Relaxed structures from a DFT study of Mn at the Σ11 (332)[1-10] symmetric tilt grain boundary in fcc Cu

They can include metastable forms and reference structures, such as a clean host or a free molecule. Learned potentials proposed many of the starting structures, and made any amorphous part.

A bicrystal and its third vector (Cu247Mn, net moment 4.5 μB), relaxed in r2SCAN:
248
Lattice="10.1135 0 0 5.0567 11.8591 0.0052 -0.0001 0.0105 24.1596" pbc="T T T"
Cu 1.264 0.135 0.598
Cu 3.792 0.137 0.598
Cu 6.321 0.138 0.599
Cu 8.849 0.137 0.598
Cu 2.528 2.306 0.655
Cu 5.057 2.307 0.656
Cu 7.585 2.307 0.656
Cu 10.113 2.306 0.654
Cu 3.793 4.41 1.07
Cu 6.321 4.411 1.071
Cu 8.849 4.41 1.07
Cu 11.377 4.409 1.067
Cu 5.057 6.715 1.408
Cu 7.584 6.715 1.408
Cu 10.113 6.715 1.408
Cu 12.642 6.715 1.408
Cu 6.321 8.961 1.485
Cu 8.849 8.96 1.486
Cu 11.377 8.96 1.486
Cu 13.906 8.96 1.486
Cu 5.056 10.94 2.372
Cu 7.585 10.94 2.372
Cu 10.113 10.94 2.372
Cu 12.641 10.94 2.372
Cu 1.264 1.301 2.705
Cu 3.793 1.301 2.707
Cu 6.321 1.301 2.708
Cu 8.848 1.301 2.707
Cu 2.528 3.446 2.989
Cu 5.057 3.448 2.993
Cu 7.585 3.448 2.993
Cu 10.113 3.446 2.989
Cu 11.377 5.65 3.292
Cu 3.793 5.651 3.296
Cu 6.321 5.652 3.298
Cu 8.849 5.652 3.296
Cu 5.057 7.886 3.573
Cu 7.584 7.886 3.573
Cu 10.113 7.886 3.572
Cu 12.642 7.886 3.572
Cu 6.321 9.936 4.195
Cu 8.849 9.935 4.196
Cu 11.377 9.935 4.195
Cu 13.906 9.935 4.196
Cu 2.528 0.225 4.626
Cu 5.057 0.224 4.629
Cu 7.585 0.224 4.629
Cu 10.114 0.225 4.626
Cu 1.264 2.402 4.927
Cu 3.793 2.404 4.93
Cu 6.321 2.405 4.932
Cu 8.848 2.404 4.93
Cu 2.528 4.587 5.209
Cu 5.056 4.591 5.216
Cu 7.585 4.591 5.216
Cu 10.114 4.587 5.209
Cu 3.792 6.786 5.519
Cu 6.321 6.785 5.522
Cu 8.849 6.786 5.519
Cu 11.377 6.784 5.514
Cu 5.057 8.896 6.031
Cu 7.585 8.896 6.031
Cu 10.114 8.895 6.032
Cu 12.641 8.895 6.032
Cu 8.847 11.001 6.549
Cu 13.908 11.001 6.549
Cu 6.321 11.001 6.552
Cu 11.377 11 6.552
Cu 2.528 1.334 6.855
Cu 5.058 1.332 6.86
Cu 7.584 1.332 6.86
Cu 10.113 1.334 6.855
Cu 3.794 3.518 7.142
Cu 6.321 3.521 7.146
Cu 8.847 3.518 7.142
Cu 11.377 3.516 7.14
Cu 2.529 5.69 7.428
Cu 5.056 5.7 7.445
Cu 7.585 5.7 7.445
Cu 10.113 5.69 7.428
Cu 11.377 7.849 7.868
Cu 3.795 7.857 7.865
Cu 6.321 7.857 7.866
Cu 8.846 7.857 7.865
Cu 5.06 9.905 8.505
Cu 7.582 9.905 8.505
Cu 10.107 9.907 8.5
Cu 12.648 9.907 8.5
Cu 1.264 0.28 8.778
Cu 3.788 0.279 8.778
Cu 6.321 0.267 8.785
Cu 8.853 0.279 8.778
Cu 2.529 2.48 9.079
Cu 5.061 2.473 9.083
Cu 7.581 2.473 9.083
Cu 10.113 2.48 9.079
Cu 3.803 4.611 9.37
Cu 6.321 4.623 9.373
Cu 8.839 4.611 9.37
Cu 11.377 4.617 9.37
Cu 5.065 6.846 9.69
Cu 7.577 6.846 9.689
Cu 10.087 6.798 9.656
Cu 12.668 6.798 9.656
Cu 3.825 8.824 10.599
Cu 6.321 8.827 10.604
Cu 8.816 8.824 10.599
Mn 11.377 8.749 10.661
Cu 5.061 11.085 10.675
Cu 7.58 11.085 10.675
Cu 10.101 11.088 10.678
Cu 12.654 11.088 10.677
Cu 1.264 1.537 11.004
Cu 3.788 1.539 11.006
Cu 6.321 1.532 11.013
Cu 8.854 1.539 11.006
Cu 2.525 3.647 11.426
Cu 5.056 3.636 11.429
Cu 7.585 3.636 11.429
Cu 10.117 3.647 11.426
Cu 3.796 5.812 11.476
Cu 6.321 5.808 11.48
Cu 8.845 5.812 11.476
Cu 11.377 5.844 11.473
Cu 5.062 9.58 12.745
Cu 7.579 9.58 12.745
Cu 11.377 11.737 12.684
Cu 6.321 11.755 12.685
Cu 8.842 11.755 12.686
Cu 13.913 11.755 12.686
Cu 10.095 9.588 12.785
Cu 12.659 9.588 12.785
Cu 3.788 7.471 13.149
Cu 6.321 7.469 13.149
Cu 8.853 7.471 13.149
Cu 11.377 7.469 13.191
Cu 2.525 5.168 13.487
Cu 5.055 5.167 13.489
Cu 7.586 5.167 13.489
Cu 10.116 5.168 13.487
Cu 1.264 2.923 13.565
Cu 3.792 2.922 13.568
Cu 6.321 2.922 13.573
Cu 8.85 2.922 13.568
Cu 2.527 0.948 14.465
Cu 5.057 0.943 14.46
Cu 7.584 0.943 14.46
Cu 10.115 0.948 14.464
Cu 6.321 10.587 14.795
Cu 8.842 10.592 14.806
Cu 11.377 10.588 14.81
Cu 13.913 10.592 14.806
Cu 5.057 8.436 15.074
Cu 7.584 8.436 15.074
Cu 10.109 8.437 15.094
Cu 12.646 8.437 15.094
Cu 3.791 6.231 15.379
Cu 6.321 6.232 15.378
Cu 8.85 6.231 15.379
Cu 11.377 6.224 15.393
Cu 2.529 3.995 15.656
Cu 5.057 3.997 15.657
Cu 7.585 3.997 15.657
Cu 10.113 3.995 15.656
Cu 3.793 1.949 16.286
Cu 6.321 1.948 16.285
Cu 8.848 1.949 16.286
Cu 1.264 1.95 16.289
Cu 5.059 11.662 16.722
Cu 7.582 11.662 16.722
Cu 10.112 11.661 16.722
Cu 12.643 11.661 16.722
Cu 6.321 9.479 17.015
Cu 8.847 9.48 17.021
Cu 11.377 9.479 17.026
Cu 13.908 9.48 17.021
Cu 5.056 7.292 17.299
Cu 7.585 7.292 17.299
Cu 10.113 7.29 17.306
Cu 12.642 7.29 17.306
Cu 3.792 5.097 17.604
Cu 6.321 5.098 17.604
Cu 8.849 5.097 17.604
Cu 11.377 5.093 17.611
Cu 2.529 2.989 18.123
Cu 5.057 2.99 18.122
Cu 7.584 2.99 18.122
Cu 10.112 2.989 18.123
Cu 1.264 0.885 18.645
Cu 3.792 0.884 18.643
Cu 6.321 0.884 18.642
Cu 8.849 0.884 18.643
Cu 5.057 10.547 18.946
Cu 7.584 10.547 18.946
Cu 10.113 10.547 18.948
Cu 12.642 10.547 18.948
Cu 3.792 8.36 19.23
Cu 6.321 8.36 19.228
Cu 8.849 8.36 19.23
Cu 11.377 8.36 19.233
Cu 5.057 6.181 19.528
Cu 7.585 6.181 19.528
Cu 10.113 6.18 19.531
Cu 12.641 6.18 19.531
Cu 3.792 4.031 19.958
Cu 6.321 4.032 19.957
Cu 8.849 4.031 19.958
Cu 11.377 4.03 19.961
Cu 2.529 1.984 20.589
Cu 5.057 1.985 20.588
Cu 7.584 1.985 20.588
Cu 10.113 1.984 20.589
Cu 6.321 11.607 20.864
Cu 8.849 11.607 20.865
Cu 11.377 11.607 20.864
Cu 13.906 11.607 20.865
Cu 5.056 9.402 21.167
Cu 7.585 9.402 21.167
Cu 10.113 9.402 21.169
Cu 12.642 9.402 21.169
Cu 3.792 7.255 21.452
Cu 6.321 7.255 21.452
Cu 8.849 7.255 21.452
Cu 11.377 7.255 21.454
Cu 2.528 5.034 21.784
Cu 5.056 5.034 21.782
Cu 7.585 5.034 21.782
Cu 10.113 5.034 21.784
Cu 3.793 3.057 22.677
Cu 6.321 3.057 22.676
Cu 8.849 3.057 22.677
Cu 11.377 3.056 22.676
Cu 2.528 0.81 22.752
Cu 5.057 0.81 22.752
Cu 7.584 0.81 22.752
Cu 10.113 0.81 22.752
Cu 6.321 10.361 23.088
Cu 8.848 10.362 23.09
Cu 11.377 10.363 23.09
Cu 13.906 10.362 23.09
Cu 5.056 8.257 23.505
Cu 7.585 8.257 23.505
Cu 10.113 8.258 23.505
Cu 12.642 8.258 23.505
Cu 3.792 6.087 23.56
Cu 6.321 6.086 23.559
Cu 8.849 6.087 23.56
Cu 11.377 6.088 23.56
